Relaxed crystal structures

La3Cu4P4O2 (I4/mmm), relaxed in r2SCAN+rVV10:
{"group": "I4/mmm", "cell": {"a": 4.028, "c": 26.715}, "sites": [["La", "2a", 0, 0, 0], ["La", "4e", 0, 0, 0.2963], ["Cu", "8g", 0, 0.5, 0.0935], ["P", "4e", 0, 0, 0.1375], ["P", "4e", 0, 0, 0.4579], ["O", "4d", 0, 0.5, 0.25]]}

LaCuP2 (P4/nmm), relaxed in r2SCAN+rVV10:
{"group": "P4/nmm", "origin": 2, "cell": {"a": 3.83, "c": 10.251}, "sites": [["La", "2c", 0.25, 0.25, 0.2352], ["Cu", "2b", 0.75, 0.25, 0.5], ["P", "2a", 0.75, 0.25, 0], ["P", "2c", 0.25, 0.25, 0.6366]]}

LaCu5 (P6/mmm), relaxed in r2SCAN+rVV10:
{"group": "P6/mmm", "cell": {"a": 5.119, "c": 4.05}, "sites": [["La", "1a", 0, 0, 0], ["Cu", "2c", "1/3", "2/3", 0], ["Cu", "3g", 0.5, 0, 0.5]]}

LaCu3PO (P4/nmm), relaxed in r2SCAN+rVV10:
{"group": "P4/nmm", "origin": 2, "cell": {"a": 4.066, "c": 10.944}, "sites": [["La", "2c", 0.25, 0.25, 0.1114], ["O", "2a", 0.75, 0.25, 0], ["P", "2c", 0.25, 0.25, 0.7272], ["Cu", "4f", 0.75, 0.25, 0.3672], ["Cu", "2c", 0.25, 0.25, 0.5016]]}

LaCu5PO (P4/nmm), relaxed in r2SCAN+rVV10:
{"group": "P4/nmm", "origin": 2, "cell": {"a": 4.032, "c": 13.911}, "sites": [["La", "2c", 0.25, 0.25, 0.0888], ["O", "2a", 0.75, 0.25, 0], ["P", "2c", 0.25, 0.25, 0.784], ["Cu", "4f", 0.75, 0.25, 0.2942], ["Cu", "2c", 0.25, 0.25, 0.4013], ["Cu", "2c", 0.25, 0.25, 0.6017], ["Cu", "2b", 0.75, 0.25, 0.5]]}

LaCu4PO (Cmcm), relaxed in r2SCAN+rVV10:
{"group": "Cmcm", "cell": {"a": 4.047, "b": 24.914, "c": 4.044}, "sites": [["O", "4c", 0, 0.2499, 0.25], ["La", "4c", 0, 0.7993, 0.25], ["P", "4c", 0, 0.6292, 0.25], ["Cu", "4c", 0, 0.0868, 0.25], ["Cu", "4c", 0, 0.4139, 0.25], ["Cu", "4c", 0, 0.9729, 0.25], ["Cu", "4c", 0, 0.5284, 0.25]]}

LaCu4PO (Cmcm), relaxed in PBEsol:
{"group": "Cmcm", "cell": {"a": 4.031, "b": 24.803, "c": 4.025}, "sites": [["O", "4c", 0, 0.25, 0.25], ["La", "4c", 0, 0.7991, 0.25], ["P", "4c", 0, 0.6304, 0.25], ["Cu", "4c", 0, 0.088, 0.25], ["Cu", "4c", 0, 0.4126, 0.25], ["Cu", "4c", 0, 0.9724, 0.25], ["Cu", "4c", 0, 0.5289, 0.25]]}

LaCu2 (P6/mmm), relaxed in r2SCAN+rVV10:
{"group": "P6/mmm", "cell": {"a": 4.283, "c": 3.831}, "sites": [["La", "1a", 0, 0, 0], ["Cu", "2d", "1/3", "2/3", 0.5]]}

LaCu6O (Cmcm), relaxed in r2SCAN+rVV10:
{"group": "Cmcm", "cell": {"a": 3.869, "b": 30.852, "c": 3.862}, "sites": [["O", "4c", 0, 0.25, 0.25], ["La", "4c", 0, 0.7922, 0.25], ["Cu", "4c", 0, 0.1242, 0.25], ["Cu", "4c", 0, 0.376, 0.25], ["Cu", "4c", 0, 0.9253, 0.25], ["Cu", "4c", 0, 0.5752, 0.25], ["Cu", "4c", 0, 0.025, 0.25], ["Cu", "4c", 0, 0.4751, 0.25]]}

LaCu5PO (I4/mmm), relaxed in r2SCAN+rVV10:
{"group": "I4/mmm", "cell": {"a": 4.07, "c": 27.34}, "sites": [["La", "4e", 0, 0, 0.2945], ["O", "4d", 0, 0.5, 0.25], ["P", "4e", 0, 0, 0.1407], ["Cu", "8g", 0, 0.5, 0.1026], ["Cu", "4e", 0, 0, 0.0499], ["Cu", "4e", 0, 0, 0.4506], ["Cu", "4c", 0, 0.5, 0]]}

Cu3P (P63/mmc), relaxed in r2SCAN+rVV10:
{"group": "P6_3/mmc", "cell": {"a": 4.006, "c": 7.087}, "sites": [["P", "2c", "1/3", "2/3", 0.25], ["Cu", "2b", 0, 0, 0.25], ["Cu", "4f", "1/3", "2/3", 0.5752]]}

LaCu4PO (P-3m1), relaxed in r2SCAN+rVV10:
{"group": "P-3m1", "cell": {"a": 4, "c": 14.398}, "sites": [["La", "2d", "1/3", "2/3", 0.1076], ["O", "2d", "1/3", "2/3", 0.9389], ["P", "2c", 0, 0, 0.2576], ["Cu", "2d", "1/3", "2/3", 0.7078], ["Cu", "2d", "1/3", "2/3", 0.355], ["Cu", "2c", 0, 0, 0.4166], ["Cu", "2d", "1/3", "2/3", 0.5272]]}

LaCu4PO (P-3), relaxed in r2SCAN+rVV10:
{"group": "P-3", "cell": {"a": 4.236, "c": 13.17}, "sites": [["La", "2d", "1/3", "2/3", 0.1112], ["O", "2d", "1/3", "2/3", 0.9332], ["P", "2c", 0, 0, 0.2677], ["Cu", "2d", "1/3", "2/3", 0.7333], ["Cu", "6g", 0.3308, -0.0027, 0.4215]]}
